Relaxed structures from a DFT study of H2S adsorbed on fluorinated β-Ga2O3(010), with 2.9 terminal F and 8.7 bridging F per nm²

They can include metastable forms and reference structures, such as a clean host or a free molecule. Learned potentials proposed many of the starting structures, and made any amorphous part.

A slab (F32Ga48H2O56S), relaxed in r2SCAN+rVV10 with the first 48 atoms held:
139
Lattice="11.595 0 0 -2.9132 11.8541 0 0 0 27" pbc="T T F"
F 0.421 1.846 5.002
F 6.207 1.847 5.006
F 2.45 10.017 5.001
F 8.243 10.016 5
F 1.438 5.93 5.186
F 7.235 5.929 5.186
F 4.337 5.929 5.371
F 10.134 5.93 5.371
Ga 0.072 5.023 6.224
Ga 5.868 5.022 6.224
Ga 2.802 6.839 6.224
Ga 8.6 6.838 6.224
F 1.545 0.019 6.572
F 7.342 0.02 6.572
Ga 1.179 1.976 6.566
Ga 6.975 1.976 6.567
O 1.456 3.825 6.609
F 4.438 3.794 6.647
O 7.253 3.825 6.608
F 10.237 3.793 6.646
O 1.418 8.035 6.608
O 7.216 8.034 6.609
F -1.565 8.067 6.646
F 4.232 8.066 6.645
Ga 1.692 9.885 6.566
Ga 7.489 9.884 6.566
F 1.327 11.842 6.574
F 7.125 11.844 6.573
O 0.003 5.939 7.832
O 2.871 5.923 7.832
O 5.801 5.938 7.832
O 8.669 5.922 7.832
O 2.711 2.022 7.922
O 8.508 2.022 7.923
Ga 2.882 4.02 7.894
Ga 8.68 4.019 7.893
Ga -0.009 7.841 7.893
Ga 5.79 7.84 7.894
O 0.161 9.838 7.921
O 5.959 9.839 7.92
Ga 4.268 1.071 8.055
Ga 10.066 1.071 8.054
O 0.104 1.823 8.086
O 5.9 1.823 8.087
O 2.77 10.037 8.085
O 8.567 10.038 8.085
Ga -1.396 10.79 8.053
Ga 4.402 10.79 8.053
Ga -0.033 4.843 9.315
Ga 5.762 4.848 9.319
Ga 2.916 7.011 9.321
Ga 8.704 7.017 9.315
O 4.159 3.966 9.373
O 9.956 3.965 9.374
O -1.283 7.892 9.374
O 4.516 7.902 9.373
O 1.534 3.838 9.471
O 7.338 3.848 9.47
O 1.337 8.005 9.464
O 7.139 8.027 9.47
O 4.268 0.055 9.584
O 10.061 0.083 9.616
Ga 1.333 1.849 9.568
Ga 7.141 1.859 9.561
Ga 1.532 9.998 9.555
Ga 7.327 10.023 9.569
O -1.386 11.795 9.587
O 4.404 11.806 9.58
O 5.857 5.889 10.845
Ga 2.982 4.064 10.889
Ga 8.784 4.08 10.886
O 0.061 5.856 10.861
O 2.81 5.977 10.852
O 8.611 5.995 10.856
Ga -0.101 7.771 10.883
Ga 5.694 7.809 10.892
O 2.793 2.078 10.979
O 8.589 2.087 11.005
O 0.089 9.765 10.979
O 5.884 9.799 10.988
Ga 4.363 1.076 11.123
O 0.173 1.94 11.099
O 5.963 1.97 11.073
O 2.712 9.881 11.066
O 8.484 9.943 11.094
Ga -1.48 10.774 11.131
Ga 4.306 10.782 11.117
Ga 10.157 1.069 11.2
O 4.219 4.117 12.37
O 10.007 4.115 12.391
Ga 0.058 4.838 12.388
Ga 5.836 4.894 12.379
Ga 2.823 6.98 12.388
Ga 8.609 7.043 12.367
O -1.334 7.739 12.359
O 4.449 7.739 12.363
O 1.618 3.898 12.527
O 7.389 3.941 12.501
O 1.263 7.922 12.511
O 7.043 7.962 12.509
Ga 1.438 9.932 12.54
O 7.254 0.013 12.605
Ga 1.456 1.878 12.571
Ga 7.231 1.917 12.553
Ga 7.239 9.99 12.605
O -1.401 11.833 12.628
O 1.439 11.836 12.604
O 10.13 0.053 12.765
F -0.055 2.119 13.824
O 2.887 2.094 13.838
F 5.688 2.158 13.806
Ga 8.847 4.019 13.848
F 2.98 9.685 13.794
O 5.794 9.748 13.841
F 8.8 9.671 13.751
O 8.6 2.173 13.879
Ga 3.134 3.945 13.878
F 0.088 5.906 13.883
F 2.785 5.913 13.876
F 5.881 5.941 13.884
F 8.557 5.966 13.853
Ga -0.249 7.868 13.873
Ga 5.529 7.906 13.877
O 0.057 9.708 13.854
Ga 4.284 0.902 14.213
Ga -1.295 10.896 14.238
Ga 4.38 10.924 14.2
Ga 9.987 1.014 14.386
F 2.874 11.846 15.059
F -2.592 11.688 15.216
F 0.13 11.825 15.275
F 5.6 11.834 15.282
F 3.77 4.091 15.498
F 9.432 4.264 15.512
F -0.985 7.731 15.451
F 4.79 7.761 15.453
H 0.085 2.046 16.416
H 9.919 2.946 16.369
S 10.404 1.681 16.633

A slab (F32Ga48H2O56S), relaxed in r2SCAN+rVV10 with the first 48 atoms held:
139
Lattice="11.595 0 0 -2.9132 11.8541 0 0 0 27" pbc="T T F"
F 0.421 1.846 5.002
F 6.207 1.847 5.006
F 2.45 10.017 5.001
F 8.243 10.016 5
F 1.438 5.93 5.186
F 7.235 5.929 5.186
F 4.337 5.929 5.371
F 10.134 5.93 5.371
Ga 0.072 5.023 6.224
Ga 5.868 5.022 6.224
Ga 2.802 6.839 6.224
Ga 8.6 6.838 6.224
F 1.545 0.019 6.572
F 7.342 0.02 6.572
Ga 1.179 1.976 6.566
Ga 6.975 1.976 6.567
O 1.456 3.825 6.609
F 4.438 3.794 6.647
O 7.253 3.825 6.608
F 10.237 3.793 6.646
O 1.418 8.035 6.608
O 7.216 8.034 6.609
F -1.565 8.067 6.646
F 4.232 8.066 6.645
Ga 1.692 9.885 6.566
Ga 7.489 9.884 6.566
F 1.327 11.842 6.574
F 7.125 11.844 6.573
O 0.003 5.939 7.832
O 2.871 5.923 7.832
O 5.801 5.938 7.832
O 8.669 5.922 7.832
O 2.711 2.022 7.922
O 8.508 2.022 7.923
Ga 2.882 4.02 7.894
Ga 8.68 4.019 7.893
Ga -0.009 7.841 7.893
Ga 5.79 7.84 7.894
O 0.161 9.838 7.921
O 5.959 9.839 7.92
Ga 4.268 1.071 8.055
Ga 10.066 1.071 8.054
O 0.104 1.823 8.086
O 5.9 1.823 8.087
O 2.77 10.037 8.085
O 8.567 10.038 8.085
Ga -1.396 10.79 8.053
Ga 4.402 10.79 8.053
Ga -0.032 4.843 9.315
Ga 5.762 4.848 9.319
Ga 2.916 7.011 9.322
Ga 8.704 7.017 9.314
O 4.159 3.967 9.373
O 9.957 3.965 9.372
O -1.284 7.892 9.373
O 4.516 7.9 9.373
O 1.535 3.839 9.471
O 7.338 3.847 9.47
O 1.337 8.005 9.465
O 7.138 8.027 9.47
O 4.268 0.056 9.585
O 10.062 0.083 9.616
Ga 1.333 1.85 9.57
Ga 7.141 1.858 9.563
Ga 1.532 9.999 9.556
Ga 7.326 10.024 9.568
O -1.386 11.796 9.586
O 4.404 11.805 9.581
O 5.86 5.887 10.847
Ga 2.983 4.063 10.889
Ga 8.785 4.078 10.882
O 0.064 5.857 10.859
O 2.81 5.977 10.855
O 8.61 5.993 10.854
Ga -0.102 7.771 10.883
Ga 5.693 7.807 10.893
O 2.793 2.078 10.981
O 8.589 2.085 11.007
O 0.088 9.765 10.979
O 5.883 9.799 10.988
Ga 4.363 1.077 11.126
O 0.173 1.942 11.102
O 5.966 1.965 11.078
O 2.709 9.883 11.069
O 8.483 9.944 11.093
Ga -1.481 10.776 11.129
Ga 4.304 10.782 11.119
Ga 10.158 1.069 11.202
O 4.223 4.115 12.366
O 10.013 4.112 12.38
Ga 0.063 4.84 12.387
Ga 5.841 4.89 12.381
Ga 2.821 6.979 12.392
Ga 8.607 7.04 12.365
O -1.335 7.734 12.358
O 4.446 7.738 12.365
O 1.621 3.9 12.528
O 7.393 3.935 12.504
O 1.262 7.924 12.514
O 7.042 7.96 12.506
Ga 1.433 9.932 12.542
O 7.255 0.012 12.609
Ga 1.454 1.884 12.576
Ga 7.236 1.915 12.56
Ga 7.237 9.991 12.603
O -1.405 11.839 12.624
O 1.435 11.836 12.608
O 10.128 0.053 12.767
F 8.8 9.656 13.745
F -0.057 2.131 13.838
O 2.887 2.097 13.841
F 5.69 2.149 13.81
Ga 8.863 4.011 13.839
F 8.55 5.957 13.847
F 2.976 9.686 13.799
O 5.794 9.745 13.84
O 8.611 2.167 13.89
Ga 3.147 3.944 13.88
F 0.09 5.909 13.881
F 2.786 5.909 13.88
F 5.881 5.941 13.883
Ga -0.254 7.869 13.873
Ga 5.53 7.903 13.876
O 0.045 9.71 13.851
Ga 4.277 0.9 14.217
Ga -1.313 10.9 14.231
Ga 4.381 10.921 14.201
Ga 10.013 1.004 14.402
F 2.869 11.843 15.067
F -2.659 11.693 15.161
F 0.102 11.825 15.27
F 5.608 11.818 15.294
F 3.848 4.091 15.473
F 9.523 4.3 15.472
F -0.986 7.729 15.453
F 4.799 7.762 15.456
H 10.073 3.051 16.27
S 10.42 1.758 16.639
H 9.17 1.495 17.059
